Relaxed crystal structures

NaWO3 (Pm-3m), relaxed in r2SCAN:
{"group": "Pm-3m", "cell": {"a": 3.876}, "sites": [["Na", "1a", 0, 0, 0], ["W", "1b", 0.5, 0.5, 0.5], ["O", "3c", 0, 0.5, 0.5]]}
